Relaxed structures from a DFT study of these cases:
- solid Ba(C5Me5)2(thf)2; molecular crystal, 4 formula units per primitive cell
- gaseous Ba(C5Me5)2(thf)2; 4 formula units per primitive cell

They can include metastable forms, forms that only their symmetry keeps from distorting, and reference structures, such as a clean host or a free molecule. Many lattices were held, and may come from another functional.

The crystal (BaC28H46O2), relaxed in rev-vdW-DF2 with the lattice free:
{"group": "C2/c", "cell": {"a": 21.949, "b": 20.418, "c": 15.645, "beta": 129.45}, "sites": [["Ba", "8f", 0.2275, 0.137, 0.7568], ["C", "8f", 0.0218, 0.0839, 0.5385], ["C", "8f", 0.0333, 0.2061, 0.6808], ["C", "8f", 0.0576, 0.2585, 0.1972], ["C", "8f", 0.0608, 0.149, 0.5587], ["C", "8f", 0.068, 0.3058, 0.1313], ["C", "8f", 0.0692, 0.2013, 0.6256], ["C", "8f", 0.1001, 0.1673, 0.5166], ["C", "8f", 0.1017, 0.4876, 0.2857], ["C", "8f", 0.1024, 0.1261, 0.4392], ["C", "8f", 0.104, 0.1967, 0.2105], ["C", "8f", 0.1049, 0.4761, 0.0347], ["C", "8f", 0.1118, 0.35, 0.9238], ["C", "8f", 0.1133, 0.0424, 0.8409], ["C", "8f", 0.1135, 0.4235, 0.3477], ["C", "8f", 0.1141, 0.2518, 0.6258], ["C", "8f", 0.1287, 0.3186, 0.6759], ["C", "8f", 0.1329, 0.2308, 0.5579], ["C", "8f", 0.1388, 0.2152, 0.1545], ["C", "8f", 0.172, 0.2725, 0.5263], ["C", "8f", 0.1766, 0.4527, 0.0508], ["C", "8f", 0.1798, 0.3951, 0.0022], ["C", "8f", 0.1826, 0.4996, 0.318], ["C", "8f", 0.1942, 0.3977, 0.3894], ["C", "8f", 0.1968, 0.0571, 0.8893], ["C", "8f", 0.2143, 0.1585, 0.0029], ["C", "8f", 0.223, 0.044, 0.3151], ["C", "8f", 0.2421, 0.1108, 0.9611], ["C", "8f", 0.2471, 0.0176, 0.8823], ["H", "8f", 0.0014, 0.161, 0.6696], ["H", "8f", 0.0051, 0.2477, 0.348], ["H", "8f", 0.0095, 0.2468, 0.853], ["H", "8f", 0.0114, 0.0825, 0.9306], ["H", "8f", 0.0198, 0.2996, 0.0415], ["H", "8f", 0.02, 0.0713, 0.0505], ["H", "8f", 0.0431, 0.1192, 0.3578], ["H", "8f", 0.0507, 0.47, 0.9481], ["H", "8f", 0.057, 0.4806, 0.1955], ["H", "8f", 0.0642, 0.0425, 0.5787], ["H", "8f", 0.0654, 0.1536, 0.1707], ["H", "8f", 0.0659, 0.3882, 0.2925], ["H", "8f", 0.0682, 0.3505, 0.9374], ["H", "8f", 0.0736, 0.3577, 0.1541], ["H", "8f", 0.0743, 0.0853, 0.7994], ["H", "8f", 0.0772, 0.2151, 0.7708], ["H", "8f", 0.0792, 0.3626, 0.8355], ["H", "8f", 0.0796, 0.3533, 0.6189], ["H", "8f", 0.0826, 0.2789, 0.2787], ["H", "8f", 0.0833, 0.4713, 0.8101], ["H", "8f", 0.0871, 0.0026, 0.7792], ["H", "8f", 0.0942, 0.4496, 0.0859], ["H", "8f", 0.1, 0.1991, 0.0671], ["H", "8f", 0.1092, 0.0272, 0.9051], ["H", "8f", 0.1093, 0.4715, 0.5554], ["H", "8f", 0.1149, 0.4331, 0.4181], ["H", "8f", 0.1258, 0.0763, 0.4718], ["H", "8f", 0.1311, 0.3097, 0.4634], ["H", "8f", 0.1313, 0.2987, 0.9335], ["H", "8f", 0.1354, 0.3172, 0.752], ["H", "8f", 0.1395, 0.1484, 0.4224], ["H", "8f", 0.151, 0.1854, 0.2985], ["H", "8f", 0.1535, 0.1757, 0.9369], ["H", "8f", 0.1753, 0.0694, 0.307], ["H", "8f", 0.1814, 0.4742, 0.7556], ["H", "8f", 0.1823, 0.3417, 0.6974], ["H", "8f", 0.1936, 0.2433, 0.491], ["H", "8f", 0.1952, 0.3453, 0.3738], ["H", "8f", 0.1992, 0.1973, 0.1971], ["H", "8f", 0.2008, 0.036, 0.2292], ["H", "8f", 0.2138, 0.1361, 0.0671], ["H", "8f", 0.2222, 0.4753, 0.8989], ["H", "8f", 0.2229, 0.3001, 0.5972], ["H", "8f", 0.2273, 0.4214, 0.6461], ["H", "8f", 0.2402, 0.4079, 0.4785], ["H", "8f", 0.2474, 0.298, 0.959], ["O", "8f", 0.1419, 0.2862, 0.1575], ["O", "8f", 0.2128, 0.434, 0.3285]]}

A free molecule (1 Ba, 28 C, 46 H and 2 O atoms), relaxed in rev-vdW-DF2:
77
pbc="F F F"
H -2.412 2.259 -3.792
H -2.066 3.197 -2.33
H -2.815 1.591 -2.208
H -1.352 -0.023 -5.187
H -2.211 -0.584 -3.744
H -0.806 -1.486 -4.348
H 1.543 3.931 -1.475
H 0.418 3.346 -0.239
H -0.198 4.154 -1.691
H 2.631 -0.614 -4.436
H 1.345 -1.774 -4.052
H 2.601 -1.399 -2.853
H 3.69 1.456 -2.806
H 3.393 0.641 -1.267
H 3.164 2.397 -1.397
H 1.426 -4.822 0.026
H 1.818 -3.813 1.428
H 2.18 -3.245 -0.215
H 0.334 -1.458 3.027
H 0.518 -3.218 3.114
H -1.022 -2.467 3.552
H -0.525 -4.907 -2.084
H 0.616 -3.598 -2.426
H -1.077 -3.458 -2.942
H -3.993 -2.213 1.657
H -2.825 -1.456 2.757
H -3.383 -0.591 1.31
H -3.006 -2.587 -2.384
H -3.656 -1.372 -1.263
H -4.048 -3.08 -1.037
H 1.485 2.27 1.596
H 3.178 1.962 1.087
H 3.885 -0.536 1.269
H 2.586 -1.604 1.904
H -3.224 2.245 1.237
H -2.058 2.922 0.047
H -0.301 0.838 3.029
H -2.089 0.908 3.158
H 1.994 1.688 3.894
H 3.637 2.174 3.429
H 4.317 -0.117 3.583
H 2.66 -0.538 4.064
H -1.126 4.417 1.692
H -2.716 4.237 2.464
H -1.67 3.005 4.233
H -0.11 3.224 3.416
O 1.969 0.282 1.347
O -1.269 1.528 1.344
C -2.047 2.18 -2.752
C -1.205 -0.472 -4.186
C 0.565 3.442 -1.335
C 1.951 -0.956 -3.633
C 3.015 1.445 -1.93
C 1.428 -3.782 0.398
C -0.188 -2.419 2.834
C -0.426 -3.806 -2.125
C -3.083 -1.587 1.694
C -3.23 -2.393 -1.324
C 2.357 1.617 1.743
C 2.984 -0.582 1.91
C -2.19 2.615 1.092
C -1.192 1.435 2.785
C 2.82 1.476 3.199
C 3.259 -0.011 3.308
C -1.826 3.688 2.125
C -1.148 2.889 3.272
C -0.671 1.578 -2.691
C -0.295 0.36 -3.329
C 0.491 2.138 -2.081
C 1.097 0.16 -3.106
C 1.581 1.255 -2.333
C 0.056 -3.171 0.343
C -0.671 -2.581 1.419
C -0.779 -3.166 -0.813
C -1.951 -2.202 0.922
C -2.019 -2.565 -0.455
Ba -0.113 -0.298 -0.441

A free molecule (1 Ba, 28 C, 46 H and 2 O atoms), relaxed in rev-vdW-DF2:
77
pbc="F F F"
H -2.547 1.618 -2.334
H -2.028 2.161 -3.929
H -1.774 3.207 -2.521
H -0.894 -0.141 -5.105
H -1.84 -0.674 -3.708
H -0.391 -1.575 -4.194
H 1.76 3.974 -1.444
H 0.555 3.475 -0.244
H 0.036 4.181 -1.781
H 3.033 -0.742 -4.007
H 1.711 -1.875 -3.673
H 2.867 -1.447 -2.395
H 3.952 1.533 -2.479
H 3.621 0.637 -0.993
H 3.342 2.392 -1.053
H 1.3 -4.735 0.331
H 1.621 -3.747 1.767
H 2.107 -3.176 0.156
H 0.281 -3.058 3.349
H -1.303 -2.357 3.704
H 0.058 -1.305 3.276
H 0.653 -3.53 -2.168
H -1.015 -3.401 -2.761
H -0.508 -4.823 -1.833
H -4.104 -2.071 1.728
H -2.995 -1.163 2.771
H -3.57 -0.458 1.244
H -2.926 -2.428 -2.341
H -3.609 -1.18 -1.277
H -4.055 -2.875 -1.048
H 2.663 -1.596 1.99
H 2.571 -0.567 3.46
H 1.881 2.045 2.811
H 2.082 2.248 1.039
H -0.669 2.245 3.184
H -1.283 0.58 2.913
H -2.301 2.873 -0.204
H -1.64 3.861 1.144
H 4.539 -0.306 1.112
H 4.934 -0.279 2.849
H 4.202 1.997 3.063
H 4.456 2.053 1.306
H -3.499 1.334 3.428
H -2.812 2.925 3.816
H -3.985 3.64 1.849
H -4.068 1.974 1.22
O 1.903 0.295 1.674
O -1.312 1.797 1.249
C -1.736 2.161 -2.864
C -0.809 -0.563 -4.085
C 0.773 3.495 -1.331
C 2.287 -1.041 -3.246
C 3.245 1.46 -1.632
C 1.302 -3.699 0.714
C -0.428 -2.273 3.039
C -0.402 -3.724 -1.906
C -3.227 -1.397 1.72
C -3.206 -2.211 -1.299
C 2.813 -0.581 2.379
C 2.379 1.645 1.909
C -1.45 1.641 2.685
C -2.153 2.914 0.883
C 4.185 0.02 2.102
C 3.907 1.541 2.107
C -2.865 2.145 3.044
C -3.414 2.71 1.713
C -0.375 1.559 -2.662
C 0.037 0.303 -3.197
C 0.74 2.144 -1.991
C 1.402 0.104 -2.846
C 1.835 1.239 -2.1
C -0.048 -3.054 0.572
C -0.82 -2.427 1.595
C -0.811 -3.043 -0.632
C -2.054 -2.015 1.014
C -2.05 -2.397 -0.359
Ba -0.055 -0.193 -0.27
